Relaxed structures: I-42d AgInS2(101) on P2/c ScNbO4(010)

2 cells of AgInS2(101) on 3 of ScNbO4(010), with [11-1] along [101]; the film is strained by +3.5% and −4.6% in the plane and +1.1% along its normal. The learned potential PET-MAD placed the film on the substrate, for up to three pairs of terminations. DFT then relaxed up to 6 Å on each side of the interface, with the rest of the substrate held and the rest of the film rigid, and the same atoms of each slab alone.

The interface (20 Ag, 20 In, 24 Nb, 96 O, 40 S and 24 Sc atoms), relaxed in r2SCAN+rVV10:
224
Lattice="-4.716 5.0879 0 -9.737 -5.0879 0 0 0 61.44" pbc="T T F"
O -10.941 -2.276 6.75
O -6.123 -2.276 6.75
O -13.211 -0.251 6.748
O -8.393 -0.251 6.748
O -3.576 -0.251 6.748
O -6.021 2.811 6.75
Sc -9.717 -3.807 7.402
Sc -9.616 1.281 7.402
Sc -4.798 1.281 7.402
Nb -12.077 -1.265 7.81
Nb -7.26 -1.265 7.81
Nb -2.442 -1.265 7.81
O -8.375 -2.783 8.389
O -10.957 0.254 8.385
O -6.14 0.254 8.385
O -1.322 0.254 8.385
O -8.273 2.305 8.389
O -3.456 2.305 8.389
O -11.013 -2.28 9.522
O -6.195 -2.28 9.522
O -13.132 -0.256 9.522
O -8.314 -0.256 9.522
O -3.497 -0.256 9.522
O -6.093 2.808 9.522
Nb -7.301 -3.813 10.029
Nb -7.199 1.275 10.029
Nb -2.382 1.275 10.029
Sc -9.659 -1.272 10.717
Sc -4.841 -1.272 10.717
Sc -4.74 3.816 10.717
O -8.555 -3 11.158
O -10.77 0.456 11.158
O -5.952 0.456 11.158
O -1.135 0.456 11.158
O -8.453 2.088 11.158
O -3.635 2.088 11.158
O -10.816 -2.071 12.411
O -5.998 -2.071 12.411
O -13.323 -0.473 12.411
O -8.506 -0.473 12.411
O -3.688 -0.473 12.411
O -5.897 3.017 12.411
Sc -9.712 -3.816 12.805
Sc -9.61 1.272 12.805
Sc -4.792 1.272 12.805
Nb -12.07 -1.272 13.561
Nb -7.252 -1.272 13.561
Nb -2.434 -1.272 13.561
O -8.338 -2.857 14.008
O -10.983 0.313 14.008
O -6.166 0.313 14.008
O -1.348 0.313 14.008
O -8.237 2.231 14.008
O -3.419 2.231 14.008
O -11.034 -2.231 15.2
O -6.216 -2.231 15.2
O -13.105 -0.313 15.2
O -8.287 -0.313 15.2
O -3.47 -0.313 15.2
O -6.115 2.857 15.2
Nb -7.303 -3.816 15.647
Nb -7.201 1.272 15.647
Nb -2.383 1.272 15.647
Sc -9.661 -1.272 16.403
Sc -4.843 -1.272 16.403
Sc -4.741 3.816 16.403
O -8.556 -3.017 16.798
O -10.765 0.473 16.798
O -5.947 0.473 16.798
O -1.13 0.473 16.798
O -8.455 2.07 16.798
O -3.637 2.07 16.798
O -10.816 -2.071 18.083
O -5.998 -2.071 18.083
O -13.323 -0.473 18.083
O -8.506 -0.473 18.083
O -3.688 -0.473 18.083
O -5.897 3.017 18.083
Sc -9.712 -3.816 18.478
Sc -9.61 1.272 18.478
Sc -4.792 1.272 18.478
Nb -12.07 -1.272 19.234
Nb -7.252 -1.272 19.234
Nb -2.434 -1.272 19.234
O -8.338 -2.857 19.681
O -10.983 0.313 19.681
O -6.166 0.313 19.681
O -1.348 0.313 19.681
O -8.237 2.231 19.681
O -3.419 2.231 19.681
O -11.034 -2.231 20.872
O -6.216 -2.231 20.872
O -13.105 -0.313 20.872
O -8.287 -0.313 20.872
O -3.47 -0.313 20.872
O -6.115 2.857 20.872
Nb -7.303 -3.816 21.319
Nb -7.201 1.272 21.319
Nb -2.383 1.272 21.319
Sc -9.661 -1.272 22.076
Sc -4.843 -1.272 22.076
Sc -4.741 3.816 22.076
O -8.556 -3.017 22.47
O -10.765 0.473 22.47
O -5.947 0.473 22.47
O -1.13 0.473 22.47
O -8.455 2.07 22.47
O -3.637 2.07 22.47
O -8.516 -0.466 23.744
O -3.664 -0.46 23.66
O -13.283 -0.439 23.745
O -5.884 3.01 23.729
O -10.789 -2.053 23.787
O -6.001 -2.076 23.768
Sc -9.725 -3.833 24.159
Sc -9.607 1.282 24.157
Sc -4.771 1.253 24.153
Nb -2.427 -1.238 24.847
Nb -7.281 -1.28 24.881
Nb -12.032 -1.211 24.911
O -8.344 -2.846 25.344
O -6.226 0.319 25.298
O -8.268 2.281 25.331
O -3.411 2.312 25.276
O -1.328 0.282 25.373
O -10.94 0.337 25.451
O -3.675 -0.172 26.303
O -13.182 -0.21 26.513
O -6.115 2.837 26.467
O -6.22 -2.217 26.615
O -8.336 -0.307 26.553
O -11.071 -2.171 26.652
Nb -7.169 1.255 26.953
Nb -2.599 1.424 27.023
Nb -7.393 -3.743 27.058
Sc -4.706 -1.288 27.533
Sc -4.919 4.027 27.556
Sc -9.694 -1.158 27.756
O -8.309 2.178 28.017
O -8.581 -2.847 28.098
O -1.771 0.191 28.076
O -5.901 0.376 28.126
O -3.788 2.334 28.061
O -11.13 0.338 28.394
S -8.372 -0.126 29.954
S -4.612 4.887 29.958
In -5.995 0.37 30.276
S -4.144 -1.289 30.421
In -11.97 -0.076 30.398
S -11.117 -2.335 30.605
In -1.812 -0.906 31.326
In -8.945 -1.799 31.634
S -5.58 1.968 32.047
S -7.256 -3.483 32.185
Ag -9.469 2.303 32.362
Ag -3.13 2.345 32.516
S -8.888 -0.006 33.38
S -1.726 0.333 33.448
Ag -8.996 -4.396 33.887
Ag -6.495 0.567 34.013
S -5.162 -1.486 34.658
S -12.454 -1.396 34.711
In -10.09 -0.888 35.304
In -2.863 -0.887 35.304
S -8.807 -2.886 35.973
S -6.297 2.202 35.973
In -6.466 -2.375 36.621
In -3.956 2.713 36.621
S -9.994 0.641 37.245
S -2.767 0.641 37.245
Ag -10.122 -3.897 37.893
Ag -7.612 1.191 37.893
S -6.393 -0.938 38.628
S -3.882 4.15 38.628
Ag -11.211 -0.427 39.197
Ag -3.984 -0.427 39.197
S -9.886 -2.462 39.997
S -7.376 2.626 39.997
In -7.521 -1.982 40.569
In -5.011 3.106 40.569
S -10.955 1.107 41.238
S -3.728 1.107 41.238
In -11.125 -3.469 41.887
In -8.614 1.618 41.887
S -7.426 -0.453 42.511
S -4.915 4.635 42.511
Ag -12.27 0.097 43.159
Ag -5.044 0.097 43.159
S -11.051 -2.032 43.893
S -8.541 3.056 43.893
Ag -8.643 -1.521 44.462
Ag -6.132 3.567 44.462
S -7.318 -3.556 45.262
S -4.808 1.532 45.262
In -9.669 2.012 45.835
In -2.443 2.012 45.835
S -8.387 0.013 46.503
S -1.16 0.013 46.503
In -13.272 0.524 47.152
In -6.046 0.524 47.152
S -12.084 -1.547 47.776
S -4.857 -1.547 47.776
Ag -9.702 -0.997 48.424
Ag -2.475 -0.997 48.424
S -8.483 -3.126 49.159
S -5.972 1.962 49.159
Ag -6.074 -2.615 49.727
Ag -3.564 2.473 49.727
S -9.494 0.416 50.548
S -2.268 0.416 50.548
In -9.655 -4.141 51.085
In -7.144 0.947 51.085
S -13.028 -1.031 51.719
S -5.801 -1.031 51.719
In -10.708 -0.495 52.541
In -3.482 -0.495 52.541
S -9.397 -2.591 53.019
S -6.887 2.497 53.019
Ag -6.773 -2.571 53.352
Ag -4.263 2.517 53.352
Ag -8.772 1.531 54.1
Ag -1.545 1.531 54.1
S -10.844 0.591 54.719
S -3.618 0.591 54.719

The strained slab of I-42d AgInS2(101) alone (20 Ag, 20 In and 40 S atoms), relaxed in r2SCAN+rVV10:
80
Lattice="-4.716 5.0879 0 -9.737 -5.0879 0 0 0 38.4" pbc="T T F"
S -7.672 -0.291 6.627
S -5.163 4.806 6.629
S -11.258 -1.956 7.512
S -4.031 -1.962 7.513
In -12.87 -0.182 7.861
In -5.643 -0.19 7.861
In -6.514 3.748 8.35
In -9.027 -1.336 8.35
S -7.704 -3.302 9.211
S -5.19 1.783 9.209
Ag -5.226 -2.718 9.589
Ag -2.713 2.367 9.588
S -8.982 0.103 10.401
S -1.754 0.099 10.401
Ag -9.11 -4.508 10.979
Ag -6.601 0.583 10.979
S -12.439 -1.421 11.786
S -5.213 -1.42 11.787
In -10.081 -0.938 12.358
In -2.854 -0.938 12.358
S -8.798 -2.937 13.026
S -6.288 2.151 13.026
In -6.458 -2.426 13.675
In -3.947 2.662 13.675
S -9.985 0.59 14.299
S -2.759 0.59 14.299
Ag -10.114 -3.947 14.947
Ag -7.603 1.141 14.947
S -6.384 -0.989 15.682
S -3.874 4.099 15.682
Ag -11.202 -0.478 16.251
Ag -3.976 -0.478 16.251
S -9.877 -2.512 17.051
S -7.367 2.575 17.051
In -7.513 -2.032 17.623
In -5.002 3.056 17.623
S -10.946 1.057 18.291
S -3.72 1.057 18.291
In -11.116 -3.52 18.94
In -8.605 1.568 18.94
S -7.417 -0.504 19.564
S -4.907 4.584 19.564
Ag -12.261 0.046 20.212
Ag -5.035 0.046 20.212
S -11.042 -2.083 20.947
S -8.532 3.005 20.947
Ag -8.634 -1.572 21.516
Ag -6.123 3.516 21.516
S -7.309 -3.607 22.316
S -4.799 1.481 22.316
In -9.661 1.961 22.888
In -2.434 1.961 22.888
S -8.378 -0.037 23.557
S -1.151 -0.037 23.557
In -13.264 0.474 24.206
In -6.037 0.474 24.206
S -12.075 -1.598 24.829
S -4.849 -1.598 24.829
Ag -9.693 -1.048 25.477
Ag -2.467 -1.048 25.477
S -8.474 -3.177 26.212
S -5.964 1.911 26.212
Ag -6.066 -2.666 26.781
Ag -3.555 2.422 26.781
S -9.485 0.366 27.602
S -2.259 0.366 27.602
In -9.646 -4.192 28.139
In -7.135 0.896 28.139
S -13.019 -1.082 28.773
S -5.793 -1.082 28.773
In -10.699 -0.546 29.594
In -3.473 -0.546 29.594
S -9.389 -2.642 30.073
S -6.878 2.446 30.073
Ag -6.765 -2.622 30.405
Ag -4.254 2.466 30.405
Ag -8.763 1.48 31.154
Ag -1.537 1.48 31.154
S -10.836 0.54 31.773
S -3.609 0.54 31.773

The interface (20 Ag, 20 In, 24 Nb, 96 O, 40 S and 24 Sc atoms), relaxed in r2SCAN+rVV10:
224
Lattice="-4.716 5.0879 0 -9.737 -5.0879 0 0 0 61.44" pbc="T T F"
O -10.941 -2.276 6.588
O -6.123 -2.276 6.588
O -13.211 -0.251 6.587
O -8.393 -0.251 6.587
O -3.576 -0.251 6.587
O -6.021 2.811 6.588
Sc -9.717 -3.807 7.241
Sc -9.616 1.281 7.241
Sc -4.798 1.281 7.241
Nb -12.077 -1.265 7.649
Nb -7.26 -1.265 7.649
Nb -2.442 -1.265 7.649
O -8.375 -2.783 8.228
O -10.957 0.254 8.223
O -6.14 0.254 8.223
O -1.322 0.254 8.223
O -8.273 2.305 8.228
O -3.456 2.305 8.228
O -11.013 -2.28 9.361
O -6.195 -2.28 9.361
O -13.132 -0.256 9.361
O -8.314 -0.256 9.361
O -3.497 -0.256 9.361
O -6.093 2.808 9.361
Nb -7.301 -3.813 9.868
Nb -7.199 1.275 9.868
Nb -2.382 1.275 9.868
Sc -9.659 -1.272 10.556
Sc -4.841 -1.272 10.556
Sc -4.74 3.816 10.556
O -8.555 -3 10.997
O -10.77 0.456 10.996
O -5.952 0.456 10.996
O -1.135 0.456 10.996
O -8.453 2.088 10.997
O -3.635 2.088 10.997
O -10.816 -2.071 12.249
O -5.998 -2.071 12.249
O -13.323 -0.473 12.249
O -8.506 -0.473 12.249
O -3.688 -0.473 12.249
O -5.897 3.017 12.249
Sc -9.712 -3.816 12.644
Sc -9.61 1.272 12.644
Sc -4.792 1.272 12.644
Nb -12.07 -1.272 13.4
Nb -7.252 -1.272 13.4
Nb -2.434 -1.272 13.4
O -8.338 -2.857 13.847
O -10.983 0.313 13.847
O -6.166 0.313 13.847
O -1.348 0.313 13.847
O -8.237 2.231 13.847
O -3.419 2.231 13.847
O -11.034 -2.231 15.039
O -6.216 -2.231 15.039
O -13.105 -0.313 15.039
O -8.287 -0.313 15.039
O -3.47 -0.313 15.039
O -6.115 2.857 15.039
Nb -7.303 -3.816 15.486
Nb -7.201 1.272 15.486
Nb -2.383 1.272 15.486
Sc -9.661 -1.272 16.242
Sc -4.843 -1.272 16.242
Sc -4.741 3.816 16.242
O -8.556 -3.017 16.636
O -10.765 0.473 16.636
O -5.947 0.473 16.636
O -1.13 0.473 16.636
O -8.455 2.07 16.636
O -3.637 2.07 16.636
O -10.816 -2.071 17.922
O -5.998 -2.071 17.922
O -13.323 -0.473 17.922
O -8.506 -0.473 17.922
O -3.688 -0.473 17.922
O -5.897 3.017 17.922
Sc -9.712 -3.816 18.317
Sc -9.61 1.272 18.317
Sc -4.792 1.272 18.317
Nb -12.07 -1.272 19.073
Nb -7.252 -1.272 19.073
Nb -2.434 -1.272 19.073
O -8.338 -2.857 19.52
O -10.983 0.313 19.52
O -6.166 0.313 19.52
O -1.348 0.313 19.52
O -8.237 2.231 19.52
O -3.419 2.231 19.52
O -11.034 -2.231 20.711
O -6.216 -2.231 20.711
O -13.105 -0.313 20.711
O -8.287 -0.313 20.711
O -3.47 -0.313 20.711
O -6.115 2.857 20.711
Nb -7.303 -3.816 21.158
Nb -7.201 1.272 21.158
Nb -2.383 1.272 21.158
Sc -9.661 -1.272 21.914
Sc -4.843 -1.272 21.914
Sc -4.741 3.816 21.914
O -8.556 -3.017 22.309
O -10.765 0.473 22.309
O -5.947 0.473 22.309
O -1.13 0.473 22.309
O -8.455 2.07 22.309
O -3.637 2.07 22.309
O -10.805 -2.065 23.564
O -6.009 -2.06 23.598
O -13.325 -0.457 23.559
O -3.685 -0.477 23.574
O -8.492 -0.442 23.608
O -5.885 2.985 23.589
Sc -9.706 -3.806 23.975
Sc -4.801 1.242 24.015
Sc -9.616 1.283 23.989
Nb -12.063 -1.25 24.698
Nb -2.4 -1.245 24.712
Nb -7.275 -1.293 24.756
O -1.317 0.295 25.147
O -3.407 2.245 25.129
O -8.362 -2.827 25.168
O -11.007 0.328 25.157
O -8.225 2.24 25.176
O -6.068 0.199 25.356
O -10.994 -2.186 26.346
O -3.459 -0.24 26.322
O -6.26 -2.28 26.4
O -13.151 -0.35 26.353
O -8.355 -0.242 26.424
O -6.119 2.857 26.391
Nb -2.399 1.374 26.821
Nb -12.031 1.189 26.893
Nb -7.34 1.385 26.923
Sc -5.014 -1.015 27.209
Sc -9.617 -1.306 27.537
Sc -4.803 3.843 27.494
O -8.557 -3.05 27.91
O -1.197 0.476 27.898
O -3.543 2.266 27.946
O -8.51 2.413 27.917
O -10.904 0.257 28.031
O -6.15 0.45 28.075
S -8.466 -0.96 29.931
Ag -9.269 1.305 29.975
S -5.666 3.404 30.017
Ag -1.644 0.665 30.238
Ag -6.315 0.29 30.487
Ag -13.57 -0.417 31.085
S -11.942 -2.392 31.385
S -4.816 -1.876 31.424
In -9.599 -1.708 31.928
In -7.103 3.288 32.037
S -8.309 -3.721 32.645
S -5.896 1.242 32.796
In -10.677 1.925 33.227
In -3.526 1.778 33.325
S -9.605 -0.204 33.882
S -2.261 -0.249 33.958
Ag -9.619 -4.756 34.555
Ag -7.286 0.239 34.675
S -5.931 -1.823 35.302
S -3.42 3.265 35.302
Ag -10.748 -1.312 35.87
Ag -3.522 -1.312 35.87
S -9.424 -3.347 36.67
S -6.913 1.741 36.67
In -7.059 -2.867 37.243
In -4.549 2.221 37.243
S -10.493 0.222 37.911
S -3.266 0.222 37.911
In -8.152 0.733 38.56
In -0.925 0.733 38.56
S -6.963 -1.338 39.184
S -4.453 3.749 39.184
Ag -11.808 -0.788 39.832
Ag -4.582 -0.788 39.832
S -10.589 -2.917 40.567
S -8.078 2.171 40.567
Ag -8.18 -2.406 41.135
Ag -5.67 2.682 41.135
S -11.572 0.647 41.935
S -4.345 0.647 41.935
In -9.207 1.127 42.508
In -1.98 1.127 42.508
S -7.925 -0.872 43.176
S -5.414 4.216 43.176
In -12.81 -0.361 43.825
In -5.584 -0.361 43.825
S -11.622 -2.433 44.449
S -9.111 2.655 44.449
Ag -9.24 -1.882 45.097
Ag -6.729 3.206 45.097
S -8.021 -4.011 45.832
S -5.51 1.077 45.832
Ag -10.328 1.587 46.401
Ag -3.102 1.587 46.401
S -9.004 -0.447 47.201
S -1.777 -0.447 47.201
In -13.865 0.033 47.773
In -6.639 0.033 47.773
S -12.583 -1.966 48.441
S -5.356 -1.966 48.441
In -10.242 -1.455 49.09
In -3.015 -1.455 49.09
S -9.053 -3.527 49.714
S -6.543 1.561 49.714
Ag -6.683 -2.987 50.4
Ag -4.173 2.101 50.4
S -10.186 -0.041 51.105
S -2.96 -0.041 51.105
Ag -10.398 -4.341 51.719
Ag -7.888 0.747 51.719
S -6.413 -1.331 52.324
S -3.902 3.757 52.324
In -11.252 -1.083 53.129
In -4.026 -1.083 53.129
In -7.712 -2.878 53.666
In -5.202 2.21 53.666
S -10.108 -3.101 53.916
S -7.598 1.987 53.916
S -11.157 0.606 54.874
S -3.931 0.606 54.874

The strained slab of I-42d AgInS2(101) alone (20 Ag, 20 In and 40 S atoms), relaxed in r2SCAN+rVV10:
80
Lattice="-4.716 5.0879 0 -9.737 -5.0879 0 0 0 38.4" pbc="T T F"
S -8.53 -1.192 6.616
S -6.019 3.895 6.615
Ag -9.104 0.996 7.243
Ag -1.878 0.996 7.242
Ag -13.856 -0.339 7.917
Ag -6.63 -0.34 7.918
S -11.986 -2.075 8.396
S -4.759 -2.074 8.396
In -9.501 -1.746 8.787
In -6.989 3.342 8.787
S -8.3 -3.78 9.58
S -5.789 1.307 9.581
In -10.657 1.788 10.23
In -3.431 1.787 10.23
S -9.482 -0.292 10.815
S -2.255 -0.293 10.816
Ag -9.643 -4.779 11.489
Ag -7.134 0.309 11.489
S -5.905 -1.84 12.212
S -3.395 3.248 12.212
Ag -10.723 -1.329 12.781
Ag -3.497 -1.329 12.781
S -9.399 -3.364 13.581
S -6.888 1.724 13.581
In -7.034 -2.884 14.153
In -4.524 2.204 14.153
S -10.468 0.205 14.822
S -3.241 0.205 14.822
In -8.127 0.716 15.471
In -0.9 0.716 15.471
S -6.938 -1.355 16.095
S -4.428 3.732 16.095
Ag -11.783 -0.805 16.743
Ag -4.556 -0.805 16.743
S -10.564 -2.934 17.477
S -8.053 2.154 17.477
Ag -8.155 -2.423 18.046
Ag -5.645 2.665 18.046
S -11.547 0.63 18.846
S -4.32 0.63 18.846
In -9.182 1.11 19.419
In -1.955 1.11 19.419
S -7.899 -0.889 20.087
S -5.389 4.199 20.087
In -12.785 -0.378 20.736
In -5.559 -0.378 20.736
S -11.597 -2.45 21.36
S -9.086 2.638 21.36
Ag -9.215 -1.899 22.008
Ag -6.704 3.189 22.008
S -7.996 -4.028 22.743
S -5.485 1.059 22.743
Ag -10.303 1.57 23.311
Ag -3.077 1.57 23.311
S -8.979 -0.464 24.111
S -1.752 -0.464 24.111
In -13.84 0.016 24.684
In -6.614 0.016 24.684
S -12.558 -1.983 25.352
S -5.331 -1.983 25.352
In -10.217 -1.472 26.001
In -2.99 -1.472 26.001
S -9.029 -3.544 26.625
S -6.518 1.544 26.625
Ag -6.658 -3.004 27.31
Ag -4.148 2.083 27.31
S -10.161 -0.058 28.016
S -2.935 -0.058 28.016
Ag -10.373 -4.358 28.63
Ag -7.863 0.729 28.63
S -6.388 -1.348 29.235
S -3.877 3.74 29.235
In -11.227 -1.1 30.04
In -4.001 -1.1 30.04
In -7.687 -2.895 30.577
In -5.177 2.193 30.577
S -10.083 -3.118 30.827
S -7.573 1.969 30.827
S -11.132 0.589 31.785
S -3.906 0.589 31.785
